Relaxed point defects in Ba3Dy2O6 (I4/mmm)

Each is one defect in a periodic cell, named by the atoms that it adds and removes. Nearby atoms may have rearranged, and its site needn't be the most stable one. Unless it was free, the lattice is the bulk crystal's, which may come from another functional.

One O vacancy (Ba15Dy10O29, charge +2), relaxed in r2SCAN:
54
Lattice="8.7512 -4.3756 0 -4.3756 -8.7512 0 -2.1878 -2.1878 -10.7214" pbc="T T T"
O 0.074 -10.994 -9.091
O -4.577 -10.882 -9.076
O -2.252 -4.496 -9.098
O -2.189 -8.752 -8.976
O 2.177 -8.679 -8.993
O 4.506 -6.476 -9.039
O 4.1 -11.04 -8.793
O 0.008 -6.546 -8.829
Dy -0.142 -13.105 -8.564
Dy 4.344 -8.753 -8.624
Dy 0.018 -8.747 -8.593
Dy -4.234 -8.79 -8.525
Dy -0.08 -4.363 -8.517
O 2.156 -4.318 -8.318
Ba 2.098 -6.661 -6.83
Ba 6.489 -6.685 -6.787
Ba -2.223 -6.49 -6.766
O 0.69 -13.058 -6.654
Ba -2.141 -10.827 -6.711
Ba 2.161 -10.795 -6.726
O -4.127 -8.979 -6.458
O 0.08 -8.829 -6.483
O 4.338 -8.653 -6.539
O -0.447 -4.398 -6.457
O -1.684 -11.061 -4.264
O 6.312 -6.687 -4.292
O 2.186 -6.243 -4.325
O 2.381 -10.962 -4.177
O -2.487 -6.472 -4.196
Ba 4.492 -4.411 -4.074
Ba 4.38 -8.749 -3.961
Ba 0.004 -8.8 -3.854
Ba -4.406 -8.672 -3.931
Ba -0.074 -4.429 -3.921
Dy 6.543 -6.588 -2.228
Dy 2.185 -6.488 -2.234
Dy 2.272 -2.245 -2.204
Dy 2.221 -10.935 -2.069
Dy -2.262 -6.559 -2.102
O 0.035 -2.219 -2.088
O -2.178 -8.785 -1.902
O 2.17 -8.697 -1.93
O -0.039 -6.572 -1.857
O 6.561 -4.405 -1.86
O 4.355 -6.528 -1.744
O -2.189 -4.371 -1.687
O 2.176 -4.368 -1.586
O 0.051 -10.903 -1.503
O 4.351 -10.957 -1.349
Ba -0.006 -0.224 -0.171
Ba -0.017 -8.678 -0.087
Ba 4.352 -8.589 -0.1
Ba 4.38 -4.417 -0.057
Ba 0.008 -4.395 -0.05

One O vacancy (Ba15Dy10O29, charge +1, atomic moments summing to 0.4 μB), loosely relaxed in r2SCAN:
54
Lattice="8.7512 -4.3756 0 -4.3756 -8.7512 0 -2.1878 -2.1878 -10.7214" pbc="T T T"
O -4.444 -10.925 -9.092
O -2.227 -4.439 -9.103
O 0.042 -10.965 -9.044
O -2.189 -8.753 -8.967
O 2.185 -8.712 -8.958
O 4.443 -6.519 -8.99
O 0.006 -6.551 -8.854
O 4.257 -10.994 -8.811
Dy 4.363 -8.753 -8.593
Dy 0.012 -8.748 -8.569
Dy -0.059 -13.115 -8.544
Dy -4.286 -8.789 -8.528
Dy -0.058 -4.358 -8.528
O 2.177 -4.35 -8.516
Ba -2.161 -10.88 -6.762
Ba 2.146 -10.856 -6.755
Ba 2.151 -6.626 -6.837
Ba 6.504 -6.637 -6.751
Ba -2.189 -6.511 -6.8
O 0.427 -13.066 -6.53
O -4.212 -8.966 -6.453
O 0.049 -8.821 -6.468
O 4.361 -8.667 -6.502
O -0.359 -4.33 -6.454
O -1.826 -11.065 -4.274
O 6.328 -6.661 -4.262
O 2.179 -6.311 -4.311
O 2.25 -10.967 -4.222
O -2.334 -6.459 -4.247
Ba 4.432 -4.4 -3.995
Ba -0.006 -8.797 -3.876
Ba 4.391 -8.762 -3.939
Ba -4.4 -8.691 -3.898
Ba -0.032 -4.407 -3.921
Dy 6.536 -6.577 -2.193
Dy 2.186 -6.512 -2.212
Dy 2.242 -2.234 -2.197
Dy 2.196 -10.933 -2.118
Dy -2.215 -6.556 -2.148
O 0.018 -2.185 -2.045
O -2.185 -8.772 -1.915
O 2.181 -8.714 -1.913
O -0.013 -6.576 -1.819
O 6.56 -4.394 -1.815
O 4.354 -6.547 -1.701
O -2.181 -4.37 -1.69
O 0.025 -10.918 -1.57
O 4.365 -10.942 -1.643
O 2.174 -4.371 -1.622
Ba -0.002 -8.713 -0.057
Ba 4.358 -8.669 -0.07
Ba 0.001 -0.107 -0.11
Ba 0.002 -4.398 -0.032
Ba 4.373 -4.391 -0.028

One Ba vacancy (Ba14Dy10O30, charge -2), loosely relaxed in r2SCAN:
54
Lattice="8.7512 -4.3756 0 -4.3756 -8.7512 0 -2.1878 -2.1878 -10.7214" pbc="T T T"
Ba 2.165 -10.955 -10.707
Ba -2.172 -6.597 -10.704
Ba 2.156 -6.534 -10.7
Ba 6.577 -6.551 -10.615
O 2.181 -4.363 -9.068
O 2.177 -13.061 -9.022
O -0.026 -10.951 -8.969
O -4.299 -10.932 -9.038
O 4.374 -10.943 -9.047
O -2.198 -8.745 -8.966
O 4.283 -6.573 -8.982
O -2.182 -4.453 -9.007
O 2.197 -8.782 -8.912
O 0.015 -6.555 -8.938
Dy 0.011 -13.165 -8.507
Dy -4.411 -8.77 -8.51
Dy 0.002 -8.76 -8.524
Dy 4.416 -8.737 -8.488
Dy -0.025 -4.332 -8.501
Ba -2.177 -10.996 -6.808
Ba 2.259 -10.927 -6.813
Ba -2.256 -6.587 -6.815
Ba 2.167 -6.495 -6.824
O 4.257 -9.168 -6.429
O -0.016 -8.78 -6.422
O -4.228 -8.378 -6.448
O 0.396 -4.497 -6.441
O 3.98 -4.226 -6.446
O 2.037 -11.24 -4.283
O -2.477 -10.77 -4.283
O 2.492 -6.725 -4.302
O -2.022 -6.298 -4.287
O 6.562 -6.541 -4.051
Ba -4.499 -8.862 -3.965
Ba 4.505 -8.64 -3.962
Ba 4.495 -4.502 -3.978
Ba -0.12 -4.244 -3.965
Ba -0.011 -8.759 -3.86
Dy 2.187 -10.969 -2.201
Dy 2.217 -6.571 -2.224
Dy -2.182 -6.545 -2.204
Dy 2.153 -2.179 -2.202
Dy 6.566 -6.552 -1.971
O -0.025 -10.922 -1.867
O 4.379 -10.938 -1.909
O 2.175 -8.774 -1.865
O 0.028 -6.588 -1.856
O 2.178 -4.377 -1.924
O -2.168 -8.731 -1.839
O -2.179 -4.386 -1.69
O 4.358 -6.559 -1.642
O 6.565 -4.355 -1.623
O 0.012 -2.174 -1.634
Ba 0.011 -8.755 -0.002

One interstitial O atom (Ba15Dy10O31, charge -2), loosely relaxed in r2SCAN:
56
Lattice="8.7512 -4.3756 0 -4.3756 -8.7512 0 -2.1878 -2.1878 -10.7214" pbc="T T T"
Ba -6.512 -10.869 -10.672
Ba -2.293 -10.882 -10.707
Ba 2.247 -10.914 -10.673
O -4.996 -8.671 -10.685
Ba -2.309 -6.601 -10.688
Ba 2.18 -6.497 -10.697
O 2.118 -4.323 -9.06
O 0.048 -10.932 -8.963
O 2.206 -8.706 -8.961
O -0.058 -6.569 -9.031
O -2.205 -4.311 -8.973
O -2.178 -8.758 -8.945
O 4.41 -6.454 -8.941
O 4.353 -10.822 -8.735
O -4.444 -10.946 -8.638
Dy -4.427 -8.695 -8.584
Dy -0.011 -8.738 -8.581
Dy 4.386 -8.645 -8.498
Dy -0.035 -4.402 -8.527
Dy -0.097 -13.075 -8.417
O 2.106 -13.052 -8.06
Ba -2.306 -10.87 -6.778
Ba 2.201 -10.768 -6.774
Ba -2.185 -6.646 -6.768
Ba 6.581 -6.579 -6.789
Ba 2.099 -6.534 -6.727
O 0.016 -8.681 -6.486
O -3.932 -8.639 -6.368
O 4.344 -8.567 -6.396
O 0.025 -4.487 -6.432
O 3.743 -4.414 -6.392
O 1.635 -11.014 -4.311
O -1.754 -6.565 -4.285
O -2.299 -10.976 -4.219
O 2.137 -6.655 -4.172
O 6.523 -6.202 -4.247
Ba -4.325 -8.782 -3.918
Ba -0.121 -8.688 -3.892
Ba -0.035 -4.532 -3.858
Ba 4.272 -4.291 -3.945
Ba 4.415 -8.585 -3.832
O 4.3 -10.865 -2.586
Dy 2.104 -10.91 -2.256
Dy 6.58 -6.421 -2.154
Dy 2.18 -6.587 -2.073
Dy -2.257 -6.534 -2.065
O -2.195 -4.26 -2.065
Dy 2.125 -2.216 -2.127
O -2.253 -8.773 -1.913
O -0.076 -10.915 -1.699
O 0.012 -6.561 -1.732
O 4.403 -6.547 -1.7
O 2.145 -4.405 -1.733
O 2.208 -8.779 -1.644
O 6.604 -4.255 -1.586
O -0.035 -2.14 -1.597

One interstitial O atom (Ba15Dy10O31, charge -1, atomic moments summing to 1 μB), loosely relaxed in r2SCAN:
56
Lattice="8.7512 -4.3756 0 -4.3756 -8.7512 0 -2.1878 -2.1878 -10.7214" pbc="T T T"
Ba 2.217 -15.249 -10.673
Ba -2.296 -10.872 -10.699
Ba 2.223 -10.914 -10.676
O -4.8 -8.651 -10.683
Ba -2.306 -6.611 -10.691
Ba 2.171 -6.506 -10.7
O -0.064 -6.57 -9.074
O 2.106 -4.316 -9.06
O 2.205 -8.732 -8.977
O -2.208 -4.316 -8.982
O 0.028 -10.921 -8.948
O -2.181 -8.756 -8.868
O 4.391 -6.464 -8.933
O 4.371 -10.84 -8.748
O -4.45 -10.943 -8.583
Dy -0.002 -8.728 -8.569
Dy -4.417 -8.704 -8.547
Dy 4.38 -8.649 -8.512
Dy -0.039 -4.409 -8.526
Dy -0.117 -13.071 -8.441
O 2.104 -13.059 -8.202
Ba -2.266 -10.882 -6.789
Ba 2.19 -10.79 -6.793
Ba -2.178 -6.598 -6.816
Ba 6.543 -6.568 -6.792
Ba 2.115 -6.536 -6.722
O 0.026 -8.662 -6.469
O -4.042 -8.569 -6.37
O 4.383 -8.605 -6.405
O -0.013 -4.606 -6.429
O 3.784 -4.371 -6.394
O 1.703 -10.964 -4.29
O -1.891 -6.625 -4.28
O 6.534 -6.144 -4.251
O -2.376 -10.922 -4.229
O 2.172 -6.71 -4.182
Ba -4.339 -8.759 -3.879
Ba -0.069 -8.723 -3.883
Ba 0.011 -4.487 -3.854
Ba 4.304 -4.287 -3.931
Ba 4.377 -8.625 -3.834
O 4.304 -10.865 -2.405
Dy 2.092 -10.905 -2.211
Dy 6.574 -6.429 -2.158
Dy 2.194 -6.589 -2.086
Dy -2.232 -6.533 -2.089
O -2.177 -4.274 -2.134
Dy 2.116 -2.205 -2.131
O -2.266 -8.761 -1.874
O 0.015 -6.559 -1.798
O 2.147 -4.401 -1.806
O -0.088 -10.902 -1.706
O 4.407 -6.568 -1.694
O 2.195 -8.772 -1.604
O 6.593 -4.264 -1.588
O -0.042 -2.141 -1.586

One interstitial Ba atom (Ba16Dy10O30, charge +2), loosely relaxed in r2SCAN:
56
Lattice="8.7512 -4.3756 0 -4.3756 -8.7512 0 -2.1878 -2.1878 -10.7214" pbc="T T T"
Ba -2.169 -2.234 -10.622
O 2.205 -13.057 -9.096
O -0.071 -10.945 -9.05
O 2.203 -4.358 -9.08
O -4.372 -10.909 -8.992
O 2.235 -8.88 -9.039
O 0.104 -6.552 -8.957
O -2.216 -8.67 -8.938
O 4.399 -6.598 -8.947
O -2.192 -4.417 -8.917
Dy -0.033 -13.18 -8.674
Dy 0.007 -8.747 -8.715
Dy 0.062 -4.322 -8.649
Dy 4.378 -8.77 -8.408
Dy -4.39 -8.74 -8.439
O 4.389 -10.946 -8.043
Ba 1.67 -10.948 -7.024
Ba -1.677 -6.54 -7.03
Ba -2.242 -10.964 -6.799
Ba 2.252 -6.508 -6.806
Ba 6.585 -6.588 -6.712
O 0.017 -8.77 -6.601
O 4.314 -4.35 -6.559
O 0.124 -4.338 -6.542
O -4.436 -9.105 -6.328
O 4.34 -8.406 -6.312
Ba 4.38 -10.954 -5.371
O 1.852 -10.947 -4.413
O -1.853 -6.5 -4.392
O 2.214 -6.384 -4.209
O 2.162 -2.361 -4.181
O 6.617 -6.676 -4.086
Ba -0.01 -8.745 -3.961
Ba 0.046 -4.405 -3.961
Ba 4.323 -4.302 -3.952
Ba -4.372 -9.271 -3.663
Ba 4.357 -8.226 -3.712
O 4.377 -10.886 -2.671
Dy 2.193 -10.93 -2.314
Dy -2.2 -6.551 -2.282
Dy 2.129 -6.497 -2.102
Dy 2.246 -2.236 -2.071
Dy 6.567 -6.575 -1.973
O -2.256 -8.736 -1.86
O 0.026 -10.932 -1.804
O 2.241 -8.737 -1.822
O -0.025 -6.543 -1.776
O 6.684 -4.345 -1.772
O 4.361 -6.49 -1.735
O 2.173 -4.374 -1.569
O 0.016 -2.242 -1.646
O -2.273 -4.411 -1.542
Ba -0.032 -8.716 -0.049
Ba 4.283 -8.742 -0.036
Ba -0.003 -4.397 -0.023
Ba 4.44 -4.371 -0.007

One interstitial Dy atom (Ba15Dy11O30, charge +3), relaxed in r2SCAN:
56
Lattice="8.7512 -4.3756 0 -4.3756 -8.7512 0 -2.1878 -2.1878 -10.7214" pbc="T T T"
Ba 2.197 -15.291 -10.676
O 2.186 -4.347 -9.369
O -0.085 -10.93 -9.111
O -2.228 -8.648 -9.113
O 2.233 -8.873 -8.967
O 0.11 -6.569 -9.008
O -2.166 -4.471 -8.913
O 2.176 -13.033 -8.829
O -4.392 -10.897 -8.842
O 4.397 -6.589 -8.78
Dy -0.086 -13.147 -8.686
Dy -0.004 -8.754 -8.737
Dy 0.089 -4.333 -8.703
Dy -4.374 -8.718 -8.454
Dy 4.398 -8.783 -8.44
O 4.4 -10.942 -7.99
Ba 1.621 -10.943 -7.011
Ba -1.605 -6.531 -7.026
Ba -2.254 -10.934 -6.775
Ba 6.579 -6.569 -6.829
Ba 2.251 -6.53 -6.821
O -0.064 -8.794 -6.6
O 0.2 -4.517 -6.588
O 4.134 -4.172 -6.579
O -4.299 -8.795 -6.307
O 4.426 -8.721 -6.306
Dy 4.412 -10.956 -5.741
O 2.673 -10.971 -4.478
O -2.615 -6.511 -4.439
O 2.418 -6.436 -4.267
O 6.626 -6.65 -4.178
O 1.899 -2.344 -4.219
Ba 4.316 -4.429 -3.958
Ba 0.03 -4.309 -3.977
Ba -0.026 -8.733 -3.884
Ba 4.386 -8.385 -3.755
Ba -4.377 -9.114 -3.701
Dy 2.281 -10.958 -2.338
O 0.067 -10.945 -2.325
Dy -2.297 -6.539 -2.285
O -0.071 -6.534 -2.166
Dy 2.143 -6.519 -2.187
Dy 6.572 -6.575 -2.055
Dy 2.244 -2.232 -2.146
O 2.172 -8.754 -1.908
O -2.172 -8.74 -1.892
O 4.363 -6.56 -1.76
O 6.6 -4.362 -1.787
O 2.202 -4.381 -1.655
O 0.019 -2.182 -1.666
O 4.364 -10.965 -1.606
O -2.223 -4.402 -1.615
Ba 4.278 -8.785 -0.067
Ba -0.024 -8.67 -0.079
Ba 0.039 -4.356 -0.091
Ba 4.429 -4.447 -0.038

O in place of one Ba atom (Ba14Dy10O31, charge -2), loosely relaxed in r2SCAN:
55
Lattice="8.7512 -4.3756 0 -4.3756 -8.7512 0 -2.1878 -2.1878 -10.7214" pbc="T T T"
Ba -2.189 -2.224 -10.627
O 2.175 -13.08 -9.157
O 4.388 -10.947 -9.103
O 2.207 -8.796 -9.069
O 2.199 -4.385 -9.096
O -0.024 -10.956 -8.956
O -4.284 -10.934 -8.978
O 0.027 -6.552 -9.039
O 4.278 -6.59 -9.005
O -2.178 -4.446 -9.04
O -2.206 -8.716 -8.925
Dy 0.01 -8.753 -8.617
Dy 0.011 -13.177 -8.541
Dy -4.427 -8.759 -8.531
Dy 4.405 -8.756 -8.532
Dy -0.001 -4.346 -8.532
Ba -2.169 -10.996 -6.874
Ba -2.236 -6.579 -6.86
Ba 2.185 -6.541 -6.864
Ba 2.209 -10.929 -6.831
O 4.158 -9.158 -6.479
O 0.087 -8.726 -6.531
O -4.245 -8.292 -6.482
O 0.432 -4.556 -6.484
O 3.971 -4.212 -6.485
O 1.867 -10.982 -4.284
O -2.208 -10.627 -4.304
O 6.59 -7.294 -4.348
O 2.189 -6.824 -4.301
O -1.859 -6.569 -4.293
O 6.562 -5.791 -4.342
Ba 0.008 -8.757 -3.989
Ba 4.319 -8.758 -3.974
Ba -4.309 -8.716 -3.979
Ba 0.022 -4.471 -3.987
Ba 4.343 -4.289 -3.984
Dy 2.157 -10.965 -2.197
O 4.381 -10.921 -2.224
Dy -2.15 -6.553 -2.202
Dy 2.207 -6.596 -2.218
Dy 6.579 -6.55 -2.238
Dy 2.163 -2.14 -2.214
O 2.183 -4.371 -2.098
O 4.397 -6.556 -1.869
O -0.042 -10.935 -1.777
O 2.212 -8.787 -1.755
O -0.012 -2.191 -1.799
O -2.221 -8.714 -1.698
O 0.042 -6.564 -1.736
O -2.184 -4.385 -1.732
O 6.59 -4.362 -1.648
Ba 0.001 -8.758 -0.013
Ba 4.395 -8.739 -0.029
Ba -0.01 -4.379 -0.028
Ba 4.378 -4.369 -0.031

O in place of one Ba atom (Ba14Dy10O31, charge -4), loosely relaxed in r2SCAN:
55
Lattice="8.7512 -4.3756 0 -4.3756 -8.7512 0 -2.1878 -2.1878 -10.7214" pbc="T T T"
Ba -2.07 -11.002 -10.667
Ba 2.067 -6.499 -10.714
Ba 2.219 -10.996 -10.644
Ba -2.27 -6.53 -10.622
O 4.421 -6.508 -9.811
O -4.248 -10.96 -9.102
O 0.058 -10.863 -9.06
O 2.205 -13.167 -9.035
O 4.36 -11.044 -9.009
O -0.042 -6.502 -8.982
O -2.186 -8.757 -8.945
O -2.2 -4.343 -8.931
O 2.244 -4.427 -8.791
Dy 0.003 -8.733 -8.56
O 2.271 -8.553 -8.63
Dy -4.405 -8.798 -8.468
Dy -0.034 -4.301 -8.452
Dy 0.096 -13.415 -8.381
Dy 4.492 -8.22 -8.248
O 4.353 -6.393 -6.997
Ba 2.291 -10.84 -6.863
Ba -2.031 -10.951 -6.818
Ba -2.321 -6.556 -6.83
Ba 1.808 -6.592 -6.681
O 0.07 -12.308 -6.463
O -0.121 -8.713 -6.458
O 4.453 -9.366 -6.392
O -4.245 -8.463 -6.398
O 0.209 -4.519 -6.393
Ba 4.704 -5.134 -4.598
O -2.494 -10.894 -4.287
O 2.15 -10.426 -4.274
O 2.412 -6.727 -4.194
O -2 -6.455 -4.227
O 6.55 -6.995 -4.067
Ba 4.404 -8.839 -3.972
Ba -4.283 -8.841 -3.901
Ba 0.057 -8.774 -3.866
Ba -0.167 -4.27 -3.923
O 6.528 -4.423 -2.567
Dy 2.159 -10.996 -2.266
Dy -2.13 -6.583 -2.15
Dy 2.206 -2.28 -2.226
Dy 2.244 -6.581 -2.109
Dy 6.543 -6.564 -2.018
O 4.381 -11.027 -1.906
O -2.145 -8.803 -1.948
O -0.003 -10.917 -1.708
O 2.225 -8.782 -1.701
O 0.046 -6.657 -1.741
O 2.09 -4.407 -1.717
O 0.008 -2.155 -1.696
O -2.167 -4.427 -1.646
O 4.379 -6.554 -1.473
Ba -4.184 -8.745 0

O in place of one Ba atom (Ba14Dy10O31, charge -3, atomic moments summing to 0.8 μB), loosely relaxed in r2SCAN:
55
Lattice="8.7512 -4.3756 0 -4.3756 -8.7512 0 -2.1878 -2.1878 -10.7214" pbc="T T T"
Ba -2.078 -10.999 -10.681
Ba -6.33 -10.92 -10.711
Ba 2.039 -6.505 -10.717
Ba 2.178 -10.955 -10.641
Ba -2.223 -6.505 -10.64
O 4.425 -6.514 -9.875
O 2.227 -13.116 -9.032
O -4.22 -10.929 -9.013
O 0.03 -10.913 -9.002
O -2.213 -8.713 -9.003
O -2.184 -4.336 -8.971
O -0.056 -6.513 -8.943
O 4.366 -10.861 -8.837
O 2.238 -4.452 -8.799
O 2.234 -8.583 -8.702
Dy -0.023 -8.746 -8.574
Dy -4.4 -8.774 -8.46
Dy 0.092 -13.425 -8.416
Dy 4.48 -8.251 -8.392
Dy -0.029 -4.298 -8.443
O 4.397 -6.462 -7.038
Ba -2.044 -10.984 -6.813
Ba 2.209 -10.853 -6.838
Ba -2.252 -6.553 -6.802
Ba 1.843 -6.61 -6.698
O 0.073 -12.375 -6.483
O 4.409 -9.328 -6.461
O -0.156 -8.681 -6.473
O -4.212 -8.467 -6.411
O 0.189 -4.563 -6.387
Ba 4.729 -5.162 -4.591
O -2.454 -10.883 -4.284
O 2.148 -10.428 -4.27
O 2.443 -6.74 -4.204
O -2.096 -6.421 -4.212
O 6.507 -7.069 -4.034
Ba 4.402 -8.875 -3.928
Ba -4.252 -8.82 -3.9
Ba 0.05 -8.782 -3.863
Ba -0.15 -4.271 -3.91
O 6.534 -4.433 -2.616
Dy 2.156 -11.021 -2.257
Dy 2.22 -2.275 -2.226
Dy -2.138 -6.57 -2.131
Dy 2.244 -6.578 -2.123
Dy 6.555 -6.556 -2.003
O 4.374 -11.024 -1.882
O -2.121 -8.793 -1.91
O 0.047 -6.645 -1.818
O 0.006 -10.92 -1.699
O 2.249 -8.778 -1.677
O 2.08 -4.404 -1.708
O 0.021 -2.146 -1.707
O 4.384 -6.551 -1.506
O -2.179 -4.431 -1.532

O in place of one Dy atom (Ba15Dy9O31, charge +1), loosely relaxed in r2SCAN:
55
Lattice="8.7512 -4.3756 0 -4.3756 -8.7512 0 -2.1878 -2.1878 -10.7214" pbc="T T T"
Ba -2.19 -10.94 -10.653
Ba 2.274 -10.905 -10.718
O 2.217 -13.137 -9.118
O 4.386 -6.55 -9.061
O -4.404 -10.973 -9.045
O 2.198 -8.756 -8.977
O 0.015 -6.531 -9.033
O -2.216 -4.374 -9.02
O 0.008 -10.938 -8.86
O -2.218 -8.737 -8.946
O 4.36 -10.938 -8.727
Dy -0.014 -8.715 -8.596
O 2.21 -4.353 -8.555
Dy 0.06 -13.138 -8.516
Dy -4.404 -8.792 -8.527
Dy 4.378 -8.721 -8.514
Dy -0.01 -4.378 -8.518
Ba 6.582 -6.59 -6.857
Ba -2.197 -10.896 -6.794
Ba 2.141 -10.947 -6.791
Ba 2.189 -6.603 -6.794
Ba -2.155 -6.55 -6.811
O -0.006 -8.616 -6.504
O -4.474 -9.043 -6.414
O 4.443 -8.475 -6.416
O 4.793 -4.484 -6.428
O -0.308 -4.314 -6.413
O -1.826 -11.042 -4.261
O -2.225 -6.662 -4.256
O 2.144 -10.623 -4.242
O 1.983 -6.484 -4.245
Ba -0.003 -8.735 -3.987
O 6.515 -6.614 -3.873
Ba 4.383 -4.426 -3.887
Ba -4.402 -8.81 -3.811
Ba 4.394 -8.75 -3.832
Ba -0.06 -4.384 -3.824
O 6.5 -6.551 -2.566
Dy 2.183 -10.865 -2.159
Dy -2.208 -6.633 -2.164
Dy 2.122 -6.555 -2.16
Dy 2.293 -2.233 -2.173
O 6.542 -4.356 -2.122
O 0.088 -2.204 -2.063
O 4.361 -6.562 -2.021
O -2.206 -4.423 -1.934
O 4.358 -10.971 -1.814
O -2.186 -8.79 -1.823
O 2.239 -8.732 -1.657
O -0.015 -6.575 -1.727
O 2.196 -4.402 -1.697
O 0.036 -10.958 -1.567
Ba 8.696 -4.452 -0.067
Ba 4.453 -4.478 -0.04
Ba -0.067 -4.294 -0.022

O in place of one Dy atom (Ba15Dy9O31, charge -1), loosely relaxed in r2SCAN:
55
Lattice="8.7512 -4.3756 0 -4.3756 -8.7512 0 -2.1878 -2.1878 -10.7214" pbc="T T T"
Ba -2.269 -10.93 -10.651
Ba -2.229 -6.471 -10.707
Ba 2.094 -10.997 -10.567
O -0.008 -6.562 -9.234
O 4.357 -10.956 -9.099
O 2.133 -8.764 -8.985
O -2.216 -8.742 -8.959
O 4.391 -6.597 -9.04
O 2.2 -4.389 -8.999
O 2.173 -13.145 -8.871
O -2.193 -4.408 -8.839
O -4.356 -10.956 -8.706
O -0.013 -10.939 -8.583
Dy 4.324 -8.781 -8.633
Dy 0.017 -4.443 -8.554
Dy -0.02 -13.175 -8.497
Dy -4.387 -8.724 -8.499
Dy -0.043 -8.69 -8.548
Ba 6.517 -6.616 -7.006
Ba -2.199 -11.065 -6.802
Ba 2.24 -10.914 -6.76
Ba 2.157 -6.556 -6.678
Ba -2.244 -6.539 -6.735
O 4.28 -8.845 -6.538
O -0.083 -8.354 -6.476
O 0.185 -4.566 -6.453
O -4.405 -8.361 -6.426
O 4.281 -4.638 -6.408
O 6.832 -6.478 -4.548
O -2.286 -10.605 -4.337
O 2.074 -10.598 -4.228
O 2.252 -7.048 -4.185
O -2.247 -6.279 -4.194
Ba 4.328 -8.826 -3.984
Ba -0.024 -8.72 -3.981
Ba -4.5 -9.002 -3.851
Ba -0.361 -4.026 -3.862
Ba 4.883 -4.84 -3.79
Dy 2.353 -2.261 -2.273
Dy 2.081 -6.574 -2.166
Dy 2.166 -10.811 -2.116
Dy -2.251 -6.576 -2.136
O 2.61 -4.479 -2.098
O 4.565 -6.885 -1.896
O 6.59 -4.181 -1.86
O -2.143 -8.69 -1.835
O 6.306 -8.567 -1.839
O -0.045 -6.342 -1.825
O 4.37 -10.859 -1.677
O 0.048 -10.82 -1.576
O 0.327 -2.318 -1.649
O 2.129 -8.634 -1.388
O 5.938 -7.195 -1.435
Ba 8.631 -4.526 -0.189
Ba 4.473 -4.374 -0.044

Ba in place of one O atom (Ba16Dy10O29, charge +2), loosely relaxed in r2SCAN:
55
Lattice="8.7512 -4.3756 0 -4.3756 -8.7512 0 -2.1878 -2.1878 -10.7214" pbc="T T T"
Ba -2.117 -10.945 -10.7
Ba 2.238 -10.992 -10.586
O -2.186 -8.734 -9.115
O -0.061 -6.569 -9.068
O 2.192 -8.694 -9.008
O 2.238 -4.501 -9.002
O -2.199 -4.291 -8.963
O 2.198 -13.186 -8.893
O 0.028 -10.974 -8.932
O -4.292 -10.935 -8.933
O 4.394 -10.925 -8.92
Dy -0.049 -8.811 -8.671
Dy 0.021 -4.374 -8.696
Dy -4.303 -8.708 -8.592
Dy 0.011 -13.134 -8.39
Dy 4.373 -8.748 -8.447
O 4.395 -6.57 -8.088
Ba 1.644 -6.602 -7.018
Ba -1.711 -2.201 -7.034
Ba -2.109 -10.882 -6.75
Ba -2.233 -6.561 -6.769
Ba 2.22 -10.938 -6.704
O -0.092 -8.721 -6.559
O -0.023 -4.426 -6.577
O -4.218 -8.786 -6.485
O 0.005 -12.799 -6.295
O 4.382 -9.079 -6.324
Ba 4.312 -6.57 -5.386
O 1.879 -6.606 -4.393
O -2.036 -10.729 -4.184
O 2.218 -10.914 -4.078
O -2.181 -6.715 -4.144
Ba -4.222 -8.734 -3.884
Ba -0.005 -8.705 -3.945
Ba 0.061 -4.464 -3.9
Ba 4.448 -9.233 -3.652
Ba 4.454 -3.872 -3.688
O 4.43 -6.532 -2.671
Dy 2.245 -6.566 -2.286
Dy 6.558 -6.557 -2.173
Dy 2.186 -2.145 -2.095
Dy 2.233 -10.904 -1.964
Dy -2.083 -6.621 -2.034
O 0.001 -2.181 -1.967
O 0.076 -6.553 -1.802
O -2.211 -4.37 -1.824
O 2.296 -4.38 -1.79
O 0.035 -10.877 -1.674
O 2.354 -8.697 -1.669
O 4.433 -10.989 -1.639
O -2.186 -8.768 -1.556
O 6.528 -4.385 -1.606
Ba 4.347 -4.367 0.001
Ba -0.012 -4.344 -0.027
Ba 0.015 -0.018 -0.012

Ba in place of one O atom (Ba16Dy10O29, charge +4), loosely relaxed in r2SCAN:
55
Lattice="8.7512 -4.3756 0 -4.3756 -8.7512 0 -2.1878 -2.1878 -10.7214" pbc="T T T"
Ba 2.24 -15.205 -10.658
Ba -2.141 -10.972 -10.694
Ba -2.163 -6.644 -10.68
Ba 2.073 -6.43 -10.673
Ba 2.227 -11.054 -10.537
O 2.228 -8.674 -9.19
O -2.261 -4.305 -9.22
O -2.16 -8.771 -9.053
O 0.015 -11.003 -8.974
O -0.108 -6.573 -8.982
O 2.207 -13.201 -8.877
O -4.358 -10.915 -8.901
O 4.399 -10.921 -8.885
O 2.167 -4.468 -8.861
Dy 0.007 -8.847 -8.678
Dy -0.072 -4.351 -8.679
Dy -4.283 -8.688 -8.553
Dy 4.369 -8.734 -8.478
Dy 0.002 -13.145 -8.374
O 4.394 -6.568 -8.056
Ba 1.566 -6.568 -7.028
Ba -1.703 -2.1 -6.985
Ba -2.089 -10.843 -6.77
Ba -2.243 -6.515 -6.757
Ba 2.214 -10.926 -6.651
O 0.07 -8.819 -6.564
O -0.28 -4.441 -6.568
O -4.29 -8.856 -6.451
O 0.179 -12.846 -6.289
O 4.438 -9.07 -6.333
Ba 4.245 -6.602 -5.425
O 1.911 -6.523 -4.372
O -1.836 -10.737 -4.231
O -2.127 -6.634 -4.098
O 2.329 -11.099 -4.008
Ba 0.026 -8.728 -3.903
Ba -4.212 -8.579 -3.896
Ba 0.01 -4.567 -3.921
Ba 4.428 -3.835 -3.713
Ba 4.447 -9.249 -3.617
O 4.675 -6.525 -2.876
O -0.211 -2.161 -2.691
Dy 2.299 -6.556 -2.279
Dy 2.086 -2.138 -2.207
Dy -2.051 -6.622 -1.987
Dy 2.212 -10.933 -1.905
Dy 6.573 -6.557 -1.864
O 2.409 -8.708 -1.772
O 0.143 -6.606 -1.809
O 2.244 -4.358 -1.798
O 4.441 -10.986 -1.666
O -0.028 -10.855 -1.718
O -2.186 -4.363 -1.655
O -2.253 -8.79 -1.612
O 6.518 -4.413 -1.309
